Relaxed structures from a DFT study of a single Cu adatom on two layers of pseudomorphic Pd on W(110)

They can include metastable forms and reference structures, such as a clean host or a free molecule. Learned potentials proposed many of the starting structures, and made any amorphous part.

A clean slab (Pd32W48), relaxed in r2SCAN+rVV10 with the first 32 atoms held:
80
Lattice="10.9521 0 0 -3.6507 10.3257 0 0 0 24.4" pbc="T T F"
W 0 0 2
W 2.738 0 2
W 5.476 0 2
W 8.214 0 2
W -0.913 2.581 2
W 1.825 2.581 2
W 4.563 2.581 2
W 7.301 2.581 2
W -1.825 5.163 2
W 0.913 5.163 2
W 3.651 5.163 2
W 6.389 5.163 2
W -2.738 7.744 2
W 0 7.744 2
W 2.738 7.744 2
W 5.476 7.744 2
W 0.913 1.291 4.236
W 3.651 1.291 4.236
W 6.389 1.291 4.236
W 9.127 1.291 4.236
W 0 3.872 4.236
W 2.738 3.872 4.236
W 5.476 3.872 4.236
W 8.214 3.872 4.236
W -0.913 6.454 4.236
W 1.825 6.454 4.236
W 4.563 6.454 4.236
W 7.301 6.454 4.236
W -1.825 9.035 4.236
W 0.913 9.035 4.236
W 3.651 9.035 4.236
W 6.389 9.035 4.236
W 2.722 0.011 6.466
W 5.46 0.011 6.466
W 8.198 0.011 6.466
W 10.936 0.011 6.466
W 1.809 2.593 6.466
W 4.547 2.593 6.466
W 7.285 2.593 6.466
W 10.023 2.593 6.466
W 0.897 5.174 6.466
W 3.635 5.174 6.466
W 6.373 5.174 6.466
W 9.111 5.174 6.466
W -0.016 7.756 6.466
W 2.722 7.756 6.466
W 5.46 7.756 6.466
W 8.198 7.756 6.466
Pd 1.281 1.03 8.557
Pd 4.019 1.03 8.557
Pd 6.757 1.03 8.557
Pd 9.495 1.03 8.557
Pd 0.369 3.611 8.557
Pd 3.107 3.611 8.557
Pd 5.845 3.611 8.557
Pd 8.583 3.611 8.557
Pd -0.544 6.193 8.557
Pd 2.194 6.193 8.557
Pd 4.932 6.193 8.557
Pd 7.67 6.193 8.557
Pd -1.457 8.774 8.557
Pd 1.281 8.774 8.557
Pd 4.019 8.774 8.557
Pd 6.757 8.774 8.557
Pd -0.318 2.161 10.748
Pd 2.42 2.161 10.748
Pd 5.158 2.161 10.748
Pd 7.896 2.161 10.748
Pd -1.231 4.742 10.748
Pd 1.507 4.742 10.748
Pd 4.245 4.742 10.748
Pd 6.983 4.742 10.748
Pd -2.143 7.324 10.748
Pd 0.595 7.324 10.748
Pd 3.333 7.324 10.748
Pd 6.071 7.324 10.748
Pd -3.056 9.905 10.748
Pd -0.318 9.905 10.748
Pd 2.42 9.905 10.748
Pd 5.158 9.905 10.748

A clean slab (Pd32W48), relaxed in PBEsol with the first 32 atoms held:
80
Lattice="10.9275 0 0 -3.6425 10.3025 0 0 0 24.3451" pbc="T T F"
W 0 0 1.995
W 2.732 0 1.995
W 5.464 0 1.995
W 8.196 0 1.995
W -0.911 2.576 1.995
W 1.821 2.576 1.995
W 4.553 2.576 1.995
W 7.285 2.576 1.995
W -1.821 5.151 1.995
W 0.911 5.151 1.995
W 3.642 5.151 1.995
W 6.374 5.151 1.995
W -2.732 7.727 1.995
W 0 7.727 1.995
W 2.732 7.727 1.995
W 5.464 7.727 1.995
W 0.911 1.288 4.226
W 3.643 1.288 4.226
W 6.374 1.288 4.226
W 9.106 1.288 4.226
W 0 3.864 4.226
W 2.732 3.864 4.226
W 5.464 3.864 4.226
W 8.196 3.864 4.226
W -0.911 6.439 4.226
W 1.821 6.439 4.226
W 4.553 6.439 4.226
W 7.285 6.439 4.226
W -1.821 9.015 4.226
W 0.911 9.015 4.226
W 3.643 9.015 4.226
W 6.374 9.015 4.226
W 2.711 0.015 6.451
W 5.443 0.015 6.451
W 8.175 0.015 6.451
W 10.907 0.015 6.451
W 1.8 2.59 6.451
W 4.532 2.59 6.451
W 7.264 2.59 6.451
W 9.996 2.59 6.451
W 0.89 5.166 6.451
W 3.622 5.166 6.451
W 6.354 5.166 6.451
W 9.085 5.166 6.451
W -0.021 7.742 6.451
W 2.711 7.742 6.451
W 5.443 7.742 6.451
W 8.175 7.742 6.451
Pd 1.294 1.017 8.537
Pd 4.026 1.017 8.537
Pd 6.758 1.017 8.537
Pd 9.49 1.017 8.537
Pd 0.384 3.592 8.537
Pd 3.116 3.592 8.537
Pd 5.847 3.592 8.537
Pd 8.579 3.592 8.537
Pd -0.527 6.168 8.537
Pd 2.205 6.168 8.537
Pd 4.937 6.168 8.537
Pd 7.669 6.168 8.537
Pd -1.438 8.743 8.537
Pd 1.294 8.743 8.537
Pd 4.026 8.743 8.537
Pd 6.758 8.743 8.537
Pd -0.309 2.151 10.71
Pd 2.422 2.151 10.71
Pd 5.154 2.151 10.71
Pd 7.886 2.151 10.71
Pd -1.22 4.726 10.71
Pd 1.512 4.726 10.71
Pd 4.244 4.726 10.71
Pd 6.976 4.726 10.71
Pd -2.131 7.302 10.71
Pd 0.601 7.302 10.71
Pd 3.333 7.302 10.71
Pd 6.065 7.302 10.71
Pd -3.041 9.877 10.71
Pd -0.309 9.877 10.71
Pd 2.423 9.877 10.71
Pd 5.154 9.877 10.71

A clean slab (Pd32W48), relaxed in RPBE with the first 32 atoms held:
80
Lattice="11.0765 0 0 -3.6922 10.443 0 0 0 24.6772" pbc="T T F"
W 0 0 2.023
W 2.769 0 2.023
W 5.538 0 2.023
W 8.307 0 2.023
W -0.923 2.611 2.023
W 1.846 2.611 2.023
W 4.615 2.611 2.023
W 7.384 2.611 2.023
W -1.846 5.222 2.023
W 0.923 5.222 2.023
W 3.692 5.222 2.023
W 6.461 5.222 2.023
W -2.769 7.832 2.023
W 0 7.832 2.023
W 2.769 7.832 2.023
W 5.538 7.832 2.023
W 0.923 1.305 4.284
W 3.692 1.305 4.284
W 6.461 1.305 4.284
W 9.23 1.305 4.284
W 0 3.916 4.284
W 2.769 3.916 4.284
W 5.538 3.916 4.284
W 8.307 3.916 4.284
W -0.923 6.527 4.284
W 1.846 6.527 4.284
W 4.615 6.527 4.284
W 7.384 6.527 4.284
W -1.846 9.138 4.284
W 0.923 9.138 4.284
W 3.692 9.138 4.284
W 6.461 9.138 4.284
W 2.75 0.014 6.537
W 5.519 0.014 6.537
W 8.288 0.014 6.537
W 11.057 0.014 6.537
W 1.827 2.624 6.537
W 4.596 2.624 6.537
W 7.365 2.624 6.537
W 10.134 2.624 6.537
W 0.904 5.235 6.537
W 3.673 5.235 6.537
W 6.442 5.235 6.537
W 9.211 5.235 6.537
W -0.019 7.846 6.537
W 2.75 7.846 6.537
W 5.519 7.846 6.537
W 8.288 7.846 6.537
Pd 1.314 1.029 8.667
Pd 4.083 1.029 8.667
Pd 6.852 1.029 8.667
Pd 9.621 1.029 8.667
Pd 0.391 3.64 8.667
Pd 3.16 3.64 8.667
Pd 5.929 3.64 8.667
Pd 8.698 3.64 8.667
Pd -0.532 6.25 8.667
Pd 2.237 6.25 8.667
Pd 5.006 6.25 8.667
Pd 7.775 6.25 8.667
Pd -1.455 8.861 8.667
Pd 1.314 8.861 8.667
Pd 4.083 8.861 8.667
Pd 6.852 8.861 8.667
Pd -0.299 2.169 10.928
Pd 2.471 2.169 10.928
Pd 5.24 2.169 10.928
Pd 8.009 2.169 10.928
Pd -1.222 4.78 10.928
Pd 1.547 4.78 10.928
Pd 4.317 4.78 10.928
Pd 7.086 4.78 10.928
Pd -2.145 7.391 10.928
Pd 0.624 7.391 10.928
Pd 3.394 7.391 10.928
Pd 6.163 7.391 10.928
Pd -3.068 10.002 10.928
Pd -0.299 10.002 10.928
Pd 2.471 10.002 10.928
Pd 5.24 10.002 10.928
